Relaxed surfaces of W3Ge (P4/nmm)

Miller indices refer to the conventional cell with roughly a = 3.2 Å, c = 12.3 Å. A slab's termination, or an adsorbate's site, needn't be the most stable one. Unless it was free, the lattice is the bulk crystal's, which may come from another functional.

A (001) slab (2 Ge and 6 W atoms), relaxed in r2SCAN:
8
Lattice="3.2106 0 0 0 3.2106 0 0 0 25.2192" pbc="T T F"
Ge 2.408 2.408 7.353
W 0.803 0.803 8.747
W 2.408 2.408 10.237
W 0.803 0.803 11.854
W 2.408 2.408 13.365
W 0.803 0.803 14.982
W 2.408 2.408 16.472
Ge 0.803 0.803 17.866
